Relaxed surfaces of La2Cu2Ag (Cmmm)

Miller indices refer to the conventional cell with roughly a = 4.1 Å, b = 13.9 Å, c = 3.7 Å. A slab's termination, or an adsorbate's site, needn't be the most stable one. Unless it was free, the lattice is the bulk crystal's, which may come from another functional.

A (010) slab (2 Ag, 4 Cu and 4 La atoms), relaxed in LDA with the first 4 atoms held:
10
Lattice="3.7546 0 0 0 4.1359 0 0 0 27.6522" pbc="T T F"
La 0 2.068 11.227
Ag 1.877 0 12.96
La 0 2.068 14.693
Cu 1.877 0 15.725
La 0 0 7.911
Cu 1.877 2.068 8.862
Cu 1.877 0 10.199
Cu 1.877 2.068 17.025
La 0 0 18.14
Ag 1.877 2.068 19.63

A (010) slab (4 Ag, 8 Cu and 8 La atoms), relaxed in LDA:
20
Lattice="3.7546 0 0 0 8.2718 0 0 0 29.3852" pbc="T T F"
Ag 1.877 6.204 8.085
La 0 0.007 9.586
La 0 4.129 9.586
Cu 1.877 2.068 10.593
Cu 1.877 6.204 10.667
Cu 1.877 0 11.935
Cu 1.877 4.135 11.935
La 0 2.068 12.938
La 0 6.204 13.007
Ag 1.877 0.004 14.693
Ag 1.877 4.132 14.693
La 0 2.068 16.447
La 0 6.204 16.378
Cu 1.877 0 17.45
Cu 1.877 4.135 17.45
Cu 1.877 6.204 18.718
Cu 1.877 2.068 18.792
La 0 0.007 19.8
La 0 4.129 19.8
Ag 1.877 6.204 21.301

A (041) slab (6 Ag, 12 Cu and 12 La atoms), relaxed in LDA:
30
Lattice="4.1359 0 0 2.0679 10.1795 0 0 0 29.3047" pbc="T T F"
La 2.068 2.836 8.246
Cu 4.136 4.902 8.211
La 4.136 7.934 8.262
Ag 4.136 0.239 8.682
Cu 2.068 5.896 8.857
Cu 4.136 2.491 10.221
Ag 2.068 8 10.665
La 2.068 0.295 10.973
La 4.136 5.388 10.984
Cu 2.068 3.306 11.255
Cu 2.068 9.706 12.99
La 4.136 2.531 13.328
La 4.136 7.656 13.309
Ag 2.068 5.035 13.471
Cu 2.068 0.437 13.977
Cu 2.068 7.044 15.328
Ag 2.068 2.446 15.834
La 4.136 4.95 15.977
La 2.068 10.004 15.996
Cu 4.136 7.955 16.314
Cu 2.068 4.175 18.05
La 4.136 2.093 18.321
La 2.068 7.186 18.332
Ag 4.136 9.661 18.64
Cu 4.136 4.991 19.083
Cu 2.068 1.586 20.448
Ag 4.136 7.242 20.623
La 2.068 9.726 21.042
Cu 4.136 2.579 21.094
La 2.068 4.645 21.059

A (061) slab (12 Ag, 24 Cu and 24 La atoms), relaxed in LDA:
60
Lattice="4.1359 0 0 0 26.39 0 0 0 27.3736" pbc="T T F"
Ag 2.068 25.01 7.957
La 0 0.979 8.43
Cu 2.068 3.063 8.488
La 2.068 14.156 8.489
Cu 0 16.205 8.498
La 2.068 5.9 9.222
La 0 19.064 9.229
Cu 0 3.833 9.391
Cu 2.068 16.99 9.398
Ag 0 8.148 10.097
La 2.068 10.755 10.11
Ag 2.068 21.306 10.118
La 0 23.884 10.055
Cu 0 12.93 10.218
Cu 2.068 26.143 10.278
Cu 0 0.441 11.346
La 2.068 2.67 11.3
Cu 2.068 13.629 11.346
La 0 15.843 11.301
Ag 0 5.347 11.626
Ag 2.068 18.526 11.626
Cu 0 9.978 12.019
Cu 2.068 23.165 12.018
La 2.068 7.707 12.36
La 0 20.878 12.375
Cu 2.068 10.615 13.161
Cu 0 23.808 13.151
La 0 12.662 13.251
La 2.068 25.866 13.265
Ag 0 1.978 13.68
Ag 2.068 15.171 13.693
La 2.068 4.487 14.122
La 0 17.673 14.108
Cu 0 6.534 14.213
Cu 2.068 19.731 14.223
La 0 9.442 15.013
La 2.068 22.661 14.998
Cu 2.068 7.171 15.354
Cu 0 20.374 15.355
Ag 2.068 11.802 15.747
Ag 0 25.014 15.747
Cu 0 3.52 16.028
Cu 2.068 16.708 16.027
La 2.068 1.306 16.072
La 0 14.479 16.074
Cu 0 17.396 17.095
Cu 2.068 4.219 17.156
La 0 6.394 17.264
Ag 2.068 9.001 17.276
La 2.068 19.655 17.319
Ag 0 22.233 17.256
Cu 0 0.159 17.975
Cu 2.068 13.316 17.983
La 2.068 24.475 18.145
La 0 11.249 18.152
Cu 2.068 0.945 18.876
La 0 2.993 18.885
Cu 0 14.086 18.885
La 2.068 16.17 18.943
Ag 0 18.529 19.417

A (111) slab (6 Ag, 12 Cu and 12 La atoms), relaxed in LDA:
30
Lattice="5.586 0 0 -1.5311 7.0118 0 0 0 30.3603" pbc="T T F"
Cu 4.292 3.835 8.074
La 1.518 4.716 8.085
Ag -1.263 6.457 8.585
La 3.097 1.194 8.689
Cu 0.278 2.153 8.871
Cu 1.876 3.206 10.45
La 4.633 4.194 10.825
Ag 1.864 5.938 10.957
La 0.586 0.626 11.47
Cu 3.37 1.612 11.594
Cu 4.813 2.634 13.337
La 2.028 3.671 13.431
Ag -0.79 5.352 13.904
La 3.559 0.031 14.12
Cu 0.768 1.05 14.415
Cu 2.379 2.104 15.945
La -0.412 3.124 16.24
Ag 2.406 4.814 16.456
La -0.412 6.495 16.929
Cu 3.92 0.52 17.023
Cu -0.224 1.542 18.766
La 2.561 2.528 18.89
Ag -0.249 4.228 19.404
La 2.568 5.971 19.536
Cu -0.26 6.96 19.91
Cu 2.869 1.002 21.489
La 0.05 1.96 21.671
Ag 2.878 3.709 21.775
La 0.098 5.45 22.275
Cu 2.91 6.331 22.286
